Relaxed point defects in PbB2O4 (Pbcn)

Each is one defect in a periodic cell, named by the atoms that it adds and removes. Nearby atoms may have rearranged, and its site needn't be the most stable one. Unless it was free, the lattice is the bulk crystal's, which may come from another functional.

One O vacancy (B32O63Pb16), relaxed in r2SCAN:
111
Lattice="0 8.7627 -6.4497 0 -17.5253 0 -12.3939 0 0" pbc="T T T"
O -11.17 7.099 -5.967
O -7.423 -8.171 -5.909
O -7.529 -3.891 -5.945
O -11.257 -1.574 -5.879
O -7.434 0.544 -5.917
O -11.187 2.748 -5.87
O -7.416 4.937 -5.929
B -8.666 -7.781 -5.632
B -8.749 -3.458 -5.629
B -10.007 -1.215 -5.583
B -8.656 0.969 -5.581
B -9.953 3.168 -5.575
B -8.643 5.358 -5.607
B -9.953 7.532 -5.634
O -9.761 -8.612 -5.46
O -8.925 -6.407 -5.493
B -10.078 -5.655 -5.513
O -9.887 -4.279 -5.449
O -8.934 -2.082 -5.441
O -9.757 0.153 -5.373
O -8.849 2.347 -5.404
O -9.745 4.544 -5.411
O -8.841 6.735 -5.433
Pb -12.124 -7.389 -4.915
Pb -0.062 -3.306 -4.858
Pb -0.017 5.447 -4.854
Pb -6.175 -9.889 -4.831
Pb -6.214 -5.528 -4.839
Pb -6.217 -1.149 -4.843
Pb -0.004 1.026 -4.834
Pb -6.197 3.249 -4.843
O -3.558 -10.75 -4.298
O -2.682 -4.17 -4.281
O -3.588 -1.983 -4.28
O -2.641 -8.564 -4.193
O -3.544 -6.37 -4.193
O -2.667 0.201 -4.245
O -3.565 2.391 -4.203
O -2.661 4.579 -4.229
B -2.447 -9.937 -4.073
B -2.447 -5.537 -4.052
B -3.79 -3.361 -4.108
B -2.475 -1.178 -4.087
B -3.773 1.012 -4.064
B -3.768 5.406 -4.087
B -3.742 -7.75 -4.037
B -2.463 3.212 -4.019
O -1.236 -10.406 -3.75
O -4.99 -8.166 -3.763
O -5.025 -3.78 -3.809
O -1.248 -1.607 -3.781
O -5.01 0.584 -3.786
O -5.004 4.994 -3.783
O -1.203 -5.909 -3.736
O -1.234 2.786 -3.686
O -7.406 -13.737 -2.695
O -11.184 -11.536 -2.722
O -7.404 -9.358 -2.676
O -7.429 -4.957 -2.693
O -11.203 -2.787 -2.707
O -7.424 -0.596 -2.682
O -11.19 1.607 -2.669
O -11.185 -7.173 -2.596
B -8.644 -14.157 -2.407
B -9.954 -11.966 -2.422
B -8.636 -9.779 -2.371
B -8.654 -5.385 -2.368
B -9.976 -3.204 -2.384
B -8.659 -1.014 -2.378
B -9.955 1.183 -2.383
O -9.754 -13.344 -2.266
B -9.944 -7.585 -2.322
O -8.844 -11.157 -2.23
O -9.734 -8.961 -2.161
O -8.838 -6.764 -2.182
O -9.765 -4.578 -2.189
O -8.868 -2.387 -2.203
O -9.76 -0.192 -2.197
O -8.841 1.992 -2.23
Pb -0.034 -14.192 -1.672
Pb -0.037 -9.795 -1.701
Pb -6.228 -12.028 -1.601
Pb -6.206 -7.636 -1.605
Pb -0.016 -5.432 -1.575
Pb -6.216 -3.246 -1.616
Pb -0.014 -1.055 -1.594
Pb -6.208 1.125 -1.622
O -2.664 -13.339 -1.057
O -3.557 -2.377 -1.057
O -3.556 -15.533 -0.968
O -3.572 -11.147 -1.05
O -2.657 -8.959 -0.995
O -3.567 -6.769 -0.995
O -2.661 -4.576 -1.045
O -2.637 -0.19 -1.005
B -2.46 -11.959 -0.89
B -2.458 -3.199 -0.872
B -3.751 -1.002 -0.853
B -2.432 -16.337 -0.844
B -3.762 -14.155 -0.833
B -3.768 -9.775 -0.845
B -2.46 -7.583 -0.814
B -3.766 -5.39 -0.85
O -1.187 -15.903 -0.616
O -1.226 -11.539 -0.607
O -4.996 -4.96 -0.551
O -1.227 -2.783 -0.559
O -4.985 -0.583 -0.553
O -4.993 -13.73 -0.525
O -4.999 -9.354 -0.535
O -1.233 -7.155 -0.498
